Relaxed structures: F-43m ZnS(110) on P-1 HfZrO4(001) [baddeleyite (001)]

4 cells of ZnS(110) on 3 of HfZrO4(001), with [001] along [010]; the film is strained by +1.1% and −3.3% in the plane and +1.4% along its normal. The learned potential PET-MAD placed the film on the substrate, for up to three pairs of terminations. DFT then relaxed up to 6 Å on each side of the interface, with the rest of the substrate held and the rest of the film rigid, and the same atoms of each slab alone.

The interface (24 Hf, 96 O, 40 S, 40 Zn and 24 Zr atoms), relaxed in r2SCAN+rVV10:
224
Lattice="0.0125 5.1936 0 -15.3547 0 0 0 0 53.76" pbc="T T F"
O -12.544 3.72 7.028
O -7.426 3.72 7.028
O -2.307 3.72 7.028
O -10.248 1.075 7.37
O -5.13 1.075 7.37
O -0.012 1.075 7.37
Zr -13.785 5.01 7.924
Zr -8.667 5.01 7.924
Zr -3.549 5.01 7.924
Hf -11.415 2.479 8.205
Hf -6.297 2.479 8.205
Hf -1.179 2.479 8.205
O -14.998 3.677 8.686
O -9.879 3.677 8.686
O -4.761 3.677 8.686
O -12.993 1.356 9.093
O -7.875 1.356 9.093
O -2.757 1.356 9.093
O -12.605 3.999 9.598
O -7.486 3.999 9.598
O -2.368 3.999 9.598
O -10.665 1.725 10.134
O -5.547 1.725 10.134
O -0.429 1.725 10.134
Hf -14.089 2.856 10.509
Hf -8.971 2.856 10.509
Hf -3.852 2.856 10.509
Zr -11.848 0.26 10.89
Zr -6.73 0.26 10.89
Zr -1.611 0.26 10.89
O -15.288 4.308 11.254
O -10.169 4.308 11.254
O -5.051 4.308 11.254
O -13.437 1.36 11.85
O -8.318 1.36 11.85
O -3.2 1.36 11.85
O -12.961 3.861 12.16
O -7.843 3.861 12.16
O -2.725 3.861 12.16
O -11.138 0.894 12.846
O -6.02 0.894 12.846
O -0.902 0.894 12.846
Zr -14.516 4.999 13.121
Zr -9.398 4.999 13.121
Zr -4.28 4.999 13.121
Hf -12.307 2.41 13.549
Hf -7.189 2.41 13.549
Hf -2.07 2.41 13.549
O -10.579 3.48 13.826
O -5.461 3.48 13.826
O -0.343 3.48 13.826
O -13.871 1.296 14.529
O -8.753 1.296 14.529
O -3.635 1.296 14.529
O -13.376 3.943 14.745
O -8.257 3.943 14.745
O -3.139 3.943 14.745
O -11.549 1.758 15.449
O -6.431 1.758 15.449
O -1.313 1.758 15.449
Hf -14.94 2.828 15.726
Hf -9.822 2.828 15.726
Hf -4.704 2.828 15.726
Zr -12.73 0.239 16.154
Zr -7.612 0.239 16.154
Zr -2.494 0.239 16.154
O -10.99 4.344 16.429
O -5.872 4.344 16.429
O -0.754 4.344 16.429
O -14.31 1.368 17.141
O -9.192 1.368 17.141
O -4.074 1.368 17.141
O -13.799 3.859 17.357
O -8.681 3.859 17.357
O -3.563 3.859 17.357
O -12.001 0.883 18.07
O -6.882 0.883 18.07
O -1.764 0.883 18.07
Zr -10.261 4.988 18.345
Zr -5.142 4.988 18.345
Zr -0.024 4.988 18.345
Hf -13.169 2.399 18.773
Hf -8.051 2.399 18.773
Hf -2.933 2.399 18.773
O -11.442 3.469 19.05
O -6.324 3.469 19.05
O -1.205 3.469 19.05
O -14.734 1.284 19.753
O -9.616 1.284 19.753
O -4.497 1.284 19.753
O -14.238 3.932 19.969
O -9.12 3.932 19.969
O -4.002 3.932 19.969
O -12.412 1.747 20.673
O -7.294 1.747 20.673
O -2.175 1.747 20.673
Hf -10.684 2.817 20.95
Hf -5.566 2.817 20.95
Hf -0.448 2.817 20.95
Zr -13.593 0.228 21.378
Zr -8.475 0.228 21.378
Zr -3.357 0.228 21.378
O -11.853 4.333 21.653
O -6.735 4.333 21.653
O -1.616 4.333 21.653
O -4.931 1.35 22.342
O -15.16 1.351 22.358
O -10.055 1.356 22.364
O -14.65 3.84 22.619
O -9.559 3.855 22.635
O -4.43 3.852 22.593
O -12.869 0.841 23.321
O -7.781 0.814 23.311
O -2.636 0.828 23.301
Zr -11.13 4.97 23.624
Zr -6.025 4.956 23.577
Zr -0.888 4.964 23.575
Hf -3.796 2.371 23.944
Hf -14.014 2.371 24.008
Hf -8.932 2.365 23.984
O -7.106 3.325 24.117
O -2.014 3.368 24.149
O -12.235 3.379 24.271
O -5.302 1.224 24.911
O -0.182 1.238 24.947
O -10.436 1.241 24.982
O -15.086 3.906 25.297
O -4.787 3.903 25.287
O -9.954 3.926 25.398
O -8.083 1.702 25.847
O -3.021 1.722 25.861
O -13.23 1.66 25.967
Hf -6.402 2.765 26.075
Hf -1.364 2.809 26.122
Hf -11.571 2.793 26.249
Zr -14.439 0.213 26.613
Zr -9.1 0.237 26.634
Zr -4.077 0.232 26.587
O -7.353 4.393 26.618
O -12.782 4.273 26.829
O -2.296 4.421 26.751
O -5.408 1.717 27.473
O -0.535 1.671 27.537
O -10.318 1.793 27.557
Zn -1.558 0.977 29.118
S -15.113 4.68 29.186
S -3.751 5.16 29.223
S -7.881 0.124 29.26
Zn -5.807 1.185 29.308
S -11.379 4.814 29.361
Zn -9.884 1.339 29.457
Zn -13.296 0.644 29.84
S -1.858 2.348 31.065
S -5.747 2.582 31.142
Zn -3.739 3.748 31.076
Zn -7.683 3.922 31.091
Zn -15.305 3.578 31.237
S -13.342 2.365 31.292
S -9.528 2.534 31.333
Zn -11.439 3.748 31.347
Zn -5.692 1.22 33.058
Zn -1.895 1.154 33.087
S -15.32 4.999 33.09
S -3.783 5.03 33.068
S -7.576 5.069 33.129
Zn -13.417 1.095 33.213
Zn -9.501 1.138 33.157
S -11.451 5.082 33.203
S -13.377 2.451 35.05
S -9.538 2.451 35.05
S -5.699 2.451 35.05
S -1.861 2.451 35.05
Zn -15.296 3.754 35.05
Zn -11.457 3.754 35.05
Zn -7.619 3.754 35.05
Zn -3.78 3.754 35.05
Zn -13.383 1.157 36.976
Zn -9.544 1.157 36.976
Zn -5.705 1.157 36.976
Zn -1.867 1.157 36.976
S -15.29 5.048 36.976
S -11.451 5.048 36.976
S -7.612 5.048 36.976
S -3.774 5.048 36.976
S -13.377 2.451 38.902
S -9.538 2.451 38.902
S -5.699 2.451 38.902
S -1.861 2.451 38.902
Zn -15.296 3.754 38.902
Zn -11.457 3.754 38.902
Zn -7.619 3.754 38.902
Zn -3.78 3.754 38.902
Zn -13.383 1.157 40.828
Zn -9.544 1.157 40.828
Zn -5.705 1.157 40.828
Zn -1.867 1.157 40.828
S -15.29 5.048 40.828
S -11.451 5.048 40.828
S -7.612 5.048 40.828
S -3.774 5.048 40.828
Zn -15.297 3.74 42.725
Zn -11.458 3.74 42.725
Zn -7.619 3.74 42.725
Zn -3.781 3.74 42.725
S -13.378 2.432 42.774
S -9.54 2.432 42.774
S -5.701 2.432 42.774
S -1.862 2.432 42.774
S -15.291 5.049 44.65
S -11.452 5.049 44.65
S -7.613 5.049 44.65
S -3.775 5.049 44.65
Zn -13.383 1.164 44.757
Zn -9.544 1.164 44.757
Zn -5.706 1.164 44.757
Zn -1.867 1.164 44.757
Zn -15.293 3.373 46.178
Zn -11.454 3.373 46.178
Zn -7.616 3.373 46.178
Zn -3.777 3.373 46.178
S -13.375 2.348 46.735
S -9.536 2.348 46.735
S -5.698 2.348 46.735
S -1.859 2.348 46.735

The strained slab of F-43m ZnS(110) alone (40 S and 40 Zn atoms), relaxed in r2SCAN+rVV10:
80
Lattice="0.0125 5.1936 0 -15.3547 0 0 0 0 30.72" pbc="T T F"
S -15.293 4.948 6.561
S -11.454 4.948 6.563
S -7.616 4.95 6.563
S -3.777 4.948 6.561
Zn -13.387 0.781 7.118
Zn -9.551 0.783 7.117
Zn -5.71 0.781 7.117
Zn -1.872 0.781 7.117
Zn -15.294 3.765 8.543
Zn -11.456 3.764 8.544
Zn -7.617 3.764 8.542
Zn -3.779 3.764 8.544
S -9.539 2.456 8.65
S -13.377 2.455 8.651
S -5.7 2.454 8.65
S -1.861 2.455 8.651
S -15.289 5.031 10.53
S -11.45 5.031 10.53
S -7.611 5.029 10.528
S -3.773 5.03 10.531
Zn -13.38 1.145 10.574
Zn -9.542 1.145 10.574
Zn -5.703 1.145 10.574
Zn -1.865 1.145 10.574
S -13.375 2.453 12.474
S -9.536 2.453 12.474
S -5.697 2.453 12.474
S -1.858 2.453 12.474
Zn -15.294 3.756 12.474
Zn -11.455 3.756 12.474
Zn -7.616 3.756 12.474
Zn -3.778 3.756 12.474
Zn -13.381 1.159 14.399
Zn -9.542 1.159 14.399
Zn -5.703 1.159 14.399
Zn -1.865 1.159 14.399
S -15.288 5.05 14.4
S -11.449 5.05 14.4
S -7.61 5.05 14.4
S -3.772 5.05 14.4
S -13.375 2.453 16.325
S -9.536 2.453 16.325
S -5.697 2.453 16.325
S -1.858 2.453 16.325
Zn -15.294 3.756 16.325
Zn -11.455 3.756 16.325
Zn -7.616 3.756 16.325
Zn -3.778 3.756 16.325
Zn -13.381 1.159 18.251
Zn -9.542 1.159 18.251
Zn -5.703 1.159 18.251
Zn -1.865 1.159 18.251
S -15.288 5.05 18.251
S -11.449 5.05 18.251
S -7.61 5.05 18.251
S -3.772 5.05 18.251
Zn -15.294 3.743 20.148
Zn -11.456 3.743 20.148
Zn -7.617 3.743 20.148
Zn -3.778 3.743 20.148
S -13.376 2.434 20.198
S -9.537 2.434 20.198
S -5.699 2.434 20.198
S -1.86 2.434 20.198
S -15.288 5.052 22.073
S -11.45 5.052 22.073
S -7.611 5.052 22.073
S -3.772 5.052 22.073
Zn -13.381 1.166 22.18
Zn -9.542 1.166 22.18
Zn -5.704 1.166 22.18
Zn -1.865 1.166 22.18
Zn -15.291 3.376 23.602
Zn -11.452 3.376 23.602
Zn -7.614 3.376 23.602
Zn -3.775 3.376 23.602
S -13.373 2.35 24.159
S -9.534 2.35 24.159
S -5.695 2.35 24.159
S -1.857 2.35 24.159

The interface (24 Hf, 96 O, 40 S, 40 Zn and 24 Zr atoms), relaxed in r2SCAN+rVV10:
224
Lattice="0.0125 5.1936 0 -15.3547 0 0 0 0 53.76" pbc="T T F"
O -12.116 4.133 7.043
O -6.997 4.133 7.043
O -1.879 4.133 7.043
O -14.886 1.612 7.364
O -9.768 1.612 7.364
O -4.649 1.612 7.364
Hf -13.349 2.866 7.967
Hf -8.231 2.866 7.967
Hf -3.113 2.866 7.967
Zr -10.976 0.219 8.172
Zr -5.858 0.219 8.172
Zr -0.739 0.219 8.172
O -14.586 4.178 8.707
O -9.467 4.178 8.707
O -4.349 4.178 8.707
O -12.551 1.336 9.103
O -7.433 1.336 9.103
O -2.315 1.336 9.103
O -12.198 3.843 9.626
O -7.08 3.843 9.626
O -1.962 3.843 9.626
O -10.244 0.973 10.143
O -5.126 0.973 10.143
O -0.008 0.973 10.143
Zr -13.68 5.004 10.536
Zr -8.561 5.004 10.536
Zr -3.443 5.004 10.536
Hf -11.423 2.415 10.919
Hf -6.305 2.415 10.919
Hf -1.187 2.415 10.919
O -14.878 3.546 11.283
O -9.76 3.546 11.283
O -4.642 3.546 11.283
O -12.999 1.329 11.87
O -7.881 1.329 11.87
O -2.763 1.329 11.87
O -12.538 3.974 12.187
O -7.42 3.974 12.187
O -2.302 3.974 12.187
O -10.687 1.769 12.858
O -5.569 1.769 12.858
O -0.45 1.769 12.858
Hf -14.078 2.839 13.135
Hf -8.959 2.839 13.135
Hf -3.841 2.839 13.135
Zr -11.868 0.25 13.563
Zr -6.75 0.25 13.563
Zr -1.632 0.25 13.563
O -15.246 4.355 13.838
O -10.128 4.355 13.838
O -5.01 4.355 13.838
O -13.448 1.379 14.55
O -8.329 1.379 14.55
O -3.211 1.379 14.55
O -12.937 3.871 14.766
O -7.819 3.871 14.766
O -2.7 3.871 14.766
O -11.138 0.894 15.478
O -6.02 0.894 15.478
O -0.902 0.894 15.478
Zr -14.516 4.999 15.753
Zr -9.398 4.999 15.753
Zr -4.28 4.999 15.753
Hf -12.307 2.41 16.181
Hf -7.189 2.41 16.181
Hf -2.07 2.41 16.181
O -10.579 3.48 16.459
O -5.461 3.48 16.459
O -0.343 3.48 16.459
O -13.871 1.296 17.162
O -8.753 1.296 17.162
O -3.635 1.296 17.162
O -13.376 3.943 17.378
O -8.257 3.943 17.378
O -3.139 3.943 17.378
O -11.549 1.758 18.082
O -6.431 1.758 18.082
O -1.313 1.758 18.082
Hf -14.94 2.828 18.359
Hf -9.822 2.828 18.359
Hf -4.704 2.828 18.359
Zr -12.73 0.239 18.787
Zr -7.612 0.239 18.787
Zr -2.494 0.239 18.787
O -10.99 4.344 19.062
O -5.872 4.344 19.062
O -0.754 4.344 19.062
O -14.31 1.368 19.774
O -9.192 1.368 19.774
O -4.074 1.368 19.774
O -13.799 3.859 19.99
O -8.681 3.859 19.99
O -3.563 3.859 19.99
O -12.001 0.883 20.702
O -6.882 0.883 20.702
O -1.764 0.883 20.702
Zr -10.261 4.988 20.977
Zr -5.142 4.988 20.977
Zr -0.024 4.988 20.977
Hf -13.169 2.399 21.405
Hf -8.051 2.399 21.405
Hf -2.933 2.399 21.405
O -11.442 3.469 21.682
O -6.324 3.469 21.682
O -1.205 3.469 21.682
O -14.732 1.286 22.362
O -9.602 1.283 22.377
O -4.499 1.278 22.382
O -14.24 3.93 22.612
O -9.107 3.941 22.636
O -4.016 3.926 22.657
O -12.425 1.789 23.318
O -7.301 1.777 23.337
O -2.218 1.813 23.332
Hf -10.694 2.832 23.586
Hf -5.58 2.828 23.637
Hf -0.474 2.839 23.591
Zr -13.59 0.235 23.962
Zr -8.451 0.235 24.023
Zr -3.366 0.24 23.999
O -1.513 4.487 24.121
O -11.795 4.426 24.177
O -6.658 4.417 24.297
O -15.103 1.399 24.935
O -9.99 1.382 24.96
O -4.871 1.398 24.999
O -14.578 3.871 25.309
O -9.541 3.865 25.31
O -4.407 3.866 25.435
O -12.836 0.871 25.899
O -2.549 0.869 25.879
O -7.7 0.936 25.999
Zr -0.847 5.007 26.125
Zr -11.169 4.963 26.183
Zr -6.041 4.973 26.324
Hf -3.569 2.348 26.608
Hf -13.908 2.356 26.586
Hf -8.929 2.367 26.603
O -1.804 3.359 26.581
O -12.12 3.346 26.767
O -7.27 3.499 26.834
O -15.219 0.939 27.499
O -4.784 0.91 27.585
O -10.339 1.002 27.55
Zn -11.413 1.773 29.082
S -9.615 3.252 29.126
S -2.367 2.628 29.247
S -13.63 2.772 29.194
Zn -0.309 1.547 29.305
S -5.867 3.145 29.355
Zn -4.366 1.419 29.468
Zn -7.777 2.118 29.809
S -11.718 0.392 31.034
S -0.251 0.155 31.139
Zn -2.176 4.013 31.085
Zn -13.589 4.183 31.052
Zn -9.797 4.354 31.193
S -4.026 0.213 31.334
S -7.85 0.387 31.256
Zn -5.932 4.205 31.344
Zn -0.18 1.522 33.044
S -13.636 2.903 33.047
Zn -11.738 1.583 33.062
S -9.823 2.942 33.059
S -2.076 2.864 33.118
Zn -7.917 1.644 33.19
Zn -3.993 1.613 33.15
S -5.96 2.853 33.185
S -11.718 0.291 35.032
S -7.88 0.291 35.032
S -4.041 0.291 35.032
S -0.202 0.291 35.032
Zn -13.625 4.181 35.032
Zn -9.787 4.181 35.032
Zn -5.948 4.181 35.032
Zn -2.11 4.181 35.032
Zn -11.712 1.585 36.958
Zn -7.874 1.585 36.958
Zn -4.035 1.585 36.958
Zn -0.196 1.585 36.958
S -13.632 2.887 36.958
S -9.793 2.887 36.958
S -5.954 2.887 36.958
S -2.116 2.887 36.958
S -11.718 0.291 38.884
S -7.88 0.291 38.884
S -4.041 0.291 38.884
S -0.202 0.291 38.884
Zn -13.625 4.181 38.883
Zn -9.787 4.181 38.883
Zn -5.948 4.181 38.883
Zn -2.11 4.181 38.883
Zn -11.712 1.585 40.809
Zn -7.874 1.585 40.809
Zn -4.035 1.585 40.809
Zn -0.196 1.585 40.809
S -13.632 2.887 40.809
S -9.793 2.887 40.809
S -5.954 2.887 40.809
S -2.116 2.887 40.809
Zn -13.625 4.195 42.706
Zn -9.786 4.195 42.706
Zn -5.947 4.195 42.706
Zn -2.109 4.195 42.706
S -11.717 0.31 42.756
S -7.878 0.31 42.756
S -4.04 0.31 42.756
S -0.201 0.31 42.756
S -13.631 2.886 44.631
S -9.792 2.886 44.631
S -5.954 2.886 44.631
S -2.115 2.886 44.631
Zn -11.712 1.578 44.739
Zn -7.874 1.578 44.739
Zn -4.035 1.578 44.739
Zn -0.196 1.578 44.739
Zn -13.628 4.562 46.16
Zn -9.79 4.562 46.16
Zn -5.951 4.562 46.16
Zn -2.112 4.562 46.16
S -11.72 0.393 46.717
S -7.882 0.393 46.717
S -4.043 0.393 46.717
S -0.204 0.393 46.717
